Relaxed structures from a DFT study of perovskite SrTiO3 with 1 Ca for Ti and 1 O vacancy in 4 formula units; lowest arrangement found, stress-free

They can include metastable forms, forms that only their symmetry keeps from distorting, and reference structures, such as a clean host or a free molecule. Many lattices were held, and may come from another functional. Learned potentials proposed many of the starting structures, and made any amorphous part.

A crystal, started in the perovskite structure (CaSr4Ti3O11), relaxed in PBEsol with the lattice free:
{"group": "Cm", "cell": {"a": 7.801, "b": 7.772, "c": 8.356, "beta": 91.84}, "sites": [["Ca", "2a", 0.4508, 0.5, 0.7355], ["O", "2a", 0.01, 0.5, 0.4928], ["O", "2a", 0.0112, 0, 0.0024], ["O", "2a", 0.1839, 0.5, 0.8026], ["O", "2a", 0.2301, 0.5, 0.2173], ["O", "2a", 0.2344, 0, 0.2641], ["O", "2a", 0.4362, 0, 0.0075], ["O", "2a", 0.4739, 0.5, 0.4704], ["O", "4b", 0.356, 0.2037, 0.7284], ["O", "4b", 0.4807, 0.2493, 0.2371], ["Sr", "4b", 0.2293, 0.2561, 0.0009], ["Sr", "4b", 0.2414, 0.2558, 0.4481], ["Ti", "2a", 0.4728, 0, 0.7126], ["Ti", "2a", 0.4782, 0, 0.2185], ["Ti", "2a", 0.489, 0.5, 0.2337]]}

A crystal, started in the perovskite structure (CaSr4Ti3O11), relaxed in r2SCAN+rVV10 with the lattice free:
{"group": "Cm", "cell": {"a": 7.8, "b": 7.783, "c": 8.385, "beta": 91.75}, "sites": [["Ca", "2a", 0.4544, 0.5, 0.7355], ["O", "2a", 0.0065, 0.5, 0.4921], ["O", "2a", 0.0089, 0, 0.0028], ["O", "2a", 0.1848, 0.5, 0.7978], ["O", "2a", 0.2305, 0.5, 0.2197], ["O", "2a", 0.2342, 0, 0.2615], ["O", "2a", 0.4401, 0, 0.0078], ["O", "2a", 0.4775, 0.5, 0.4707], ["O", "4b", 0.356, 0.2031, 0.7295], ["O", "4b", 0.4808, 0.2493, 0.2371], ["Sr", "4b", 0.2285, 0.2573, 0.0009], ["Sr", "4b", 0.24, 0.2553, 0.4493], ["Ti", "2a", 0.4726, 0, 0.7123], ["Ti", "2a", 0.4773, 0, 0.2188], ["Ti", "2a", 0.4881, 0.5, 0.2336]]}

A crystal, started in the perovskite structure (CaSr4Ti3O11), relaxed in LDA with the lattice free:
{"group": "Cm", "cell": {"a": 7.725, "b": 7.701, "c": 8.234, "beta": 91.76}, "sites": [["Ca", "2a", 0.4523, 0.5, 0.7357], ["O", "2a", 0.008, 0.5, 0.4921], ["O", "2a", 0.0128, 0, 0.0014], ["O", "2a", 0.1855, 0.5, 0.8021], ["O", "2a", 0.2305, 0.5, 0.2177], ["O", "2a", 0.2347, 0, 0.2633], ["O", "2a", 0.4369, 0, 0.004], ["O", "2a", 0.4754, 0.5, 0.4708], ["O", "4b", 0.3561, 0.2055, 0.729], ["O", "4b", 0.4805, 0.2491, 0.2365], ["Sr", "4b", 0.2288, 0.2558, 0.001], ["Sr", "4b", 0.2404, 0.2556, 0.4491], ["Ti", "2a", 0.4721, 0, 0.7158], ["Ti", "2a", 0.4775, 0, 0.2189], ["Ti", "2a", 0.488, 0.5, 0.2333]]}
